Relaxed structures from a DFT study of cyclo[CCCCHCHCH] adsorbed on Ir(211)

They can include metastable forms and reference structures, such as a clean host or a free molecule. Learned potentials proposed many of the starting structures, and made any amorphous part.

A slab (C6H3Ir72), relaxed in rev-vdW-DF2 with the first 36 atoms held:
81
Lattice="10.5678 0 0 -2.1136 10.3543 0 0 0 25" pbc="T T F"
Ir 9.511 0.863 6
Ir 7.397 2.589 6
Ir 5.284 4.314 6
Ir 3.17 6.04 6
Ir 1.057 7.766 6
Ir -1.057 9.492 6
Ir 3.523 0 6.788
Ir 1.409 1.726 6.788
Ir -0.705 3.451 6.788
Ir 7.75 5.177 6.788
Ir 5.636 6.903 6.788
Ir 3.523 8.629 6.788
Ir 5.988 0.863 7.575
Ir 3.875 2.589 7.575
Ir 1.761 4.314 7.575
Ir -0.352 6.04 7.575
Ir 8.102 7.766 7.575
Ir 5.988 9.492 7.575
Ir 0 0 8.363
Ir 8.454 1.726 8.363
Ir 6.341 3.451 8.363
Ir 4.227 5.177 8.363
Ir 2.114 6.903 8.363
Ir 0 8.629 8.363
Ir 2.466 0.863 9.151
Ir 0.352 2.589 9.151
Ir 8.806 4.314 9.151
Ir 6.693 6.04 9.151
Ir 4.579 7.766 9.151
Ir 2.466 9.492 9.151
Ir 7.045 0 9.938
Ir 4.932 1.726 9.938
Ir 2.818 3.451 9.938
Ir 0.705 5.177 9.938
Ir -1.409 6.903 9.938
Ir 7.045 8.629 9.938
Ir 9.508 0.859 10.697
Ir 7.382 2.57 10.713
Ir 5.269 4.297 10.72
Ir 3.159 6.026 10.73
Ir 1.043 7.747 10.72
Ir -1.072 9.473 10.713
Ir 7.73 5.152 11.45
Ir 1.389 10.33 11.45
Ir 1.388 1.696 11.458
Ir 9.838 3.425 11.458
Ir 5.609 6.884 11.47
Ir 3.509 8.599 11.47
Ir 5.988 0.867 12.247
Ir 1.755 4.306 12.246
Ir 8.106 7.767 12.248
Ir 6.002 9.509 12.24
Ir 3.866 2.6 12.257
Ir -0.34 6.034 12.257
Ir 8.447 1.721 13.141
Ir 6.322 3.458 13.131
Ir 0.01 8.612 13.131
Ir 8.451 10.347 13.141
Ir 4.22 5.183 13.222
Ir 2.12 6.897 13.221
Ir 2.448 0.81 13.778
Ir 0.308 2.534 13.763
Ir 8.758 4.286 13.778
Ir 6.724 6.02 13.783
Ir 2.44 9.519 13.783
Ir 4.64 7.841 13.867
Ir 6.995 0.006 14.502
Ir 4.864 1.667 14.495
Ir 2.723 3.313 14.544
Ir 0.587 5.058 14.543
Ir 9.115 6.825 14.495
Ir 7.061 8.581 14.502
C 3.138 6.002 14.887
C 3.942 6.991 15.529
C 2.363 5.05 15.665
C 3.993 7.062 16.907
C 2.441 5.154 17.087
H 4.604 7.814 17.411
H 1.874 4.46 17.709
C 3.234 6.133 17.668
H 3.28 6.195 18.758

A slab (C6H3Ir72), relaxed in rev-vdW-DF2 with the first 36 atoms held:
81
Lattice="10.5678 0 0 -2.1136 10.3543 0 0 0 25" pbc="T T F"
Ir 9.511 0.863 6
Ir 7.397 2.589 6
Ir 5.284 4.314 6
Ir 3.17 6.04 6
Ir 1.057 7.766 6
Ir -1.057 9.492 6
Ir 3.523 0 6.788
Ir 1.409 1.726 6.788
Ir -0.705 3.451 6.788
Ir 7.75 5.177 6.788
Ir 5.636 6.903 6.788
Ir 3.523 8.629 6.788
Ir 5.988 0.863 7.575
Ir 3.875 2.589 7.575
Ir 1.761 4.314 7.575
Ir -0.352 6.04 7.575
Ir 8.102 7.766 7.575
Ir 5.988 9.492 7.575
Ir 0 0 8.363
Ir 8.454 1.726 8.363
Ir 6.341 3.451 8.363
Ir 4.227 5.177 8.363
Ir 2.114 6.903 8.363
Ir 0 8.629 8.363
Ir 2.466 0.863 9.151
Ir 0.352 2.589 9.151
Ir 8.806 4.314 9.151
Ir 6.693 6.04 9.151
Ir 4.579 7.766 9.151
Ir 2.466 9.492 9.151
Ir 7.045 0 9.938
Ir 4.932 1.726 9.938
Ir 2.818 3.451 9.938
Ir 0.705 5.177 9.938
Ir -1.409 6.903 9.938
Ir 7.045 8.629 9.938
Ir 9.491 0.848 10.709
Ir 7.395 2.585 10.697
Ir 5.268 4.3 10.714
Ir 3.154 6.024 10.713
Ir 1.046 7.746 10.723
Ir -1.071 9.468 10.731
Ir 1.386 1.704 11.449
Ir 9.84 3.431 11.462
Ir 7.728 5.152 11.459
Ir 5.615 6.881 11.452
Ir 3.492 8.611 11.472
Ir 1.395 10.324 11.463
Ir 5.994 0.887 12.239
Ir 3.875 2.597 12.243
Ir 1.755 4.332 12.249
Ir -0.364 6.027 12.256
Ir 8.119 7.756 12.272
Ir 5.991 9.498 12.253
Ir 8.444 1.726 13.147
Ir 6.333 3.456 13.146
Ir 4.207 5.19 13.131
Ir 8.453 10.338 13.12
Ir -0.011 8.638 13.194
Ir 2.118 6.902 13.263
Ir 2.433 0.902 13.778
Ir 0.319 2.526 13.775
Ir 8.759 4.263 13.776
Ir 6.653 6.02 13.767
Ir 4.592 7.753 13.781
Ir 2.515 9.581 13.883
Ir 4.878 1.752 14.5
Ir 2.741 3.392 14.491
Ir 6.962 8.571 14.502
Ir 4.924 10.308 14.5
Ir 0.651 4.987 14.556
Ir 8.97 6.852 14.598
C 1.054 7.616 14.859
C 1.284 8.938 15.319
C 0.275 6.659 15.599
C 0.581 9.389 16.477
C -0.535 7.179 16.661
H 2.846 0.049 16.852
C -0.314 8.534 17.092
H -1.082 6.503 17.322
H -0.876 8.889 17.959
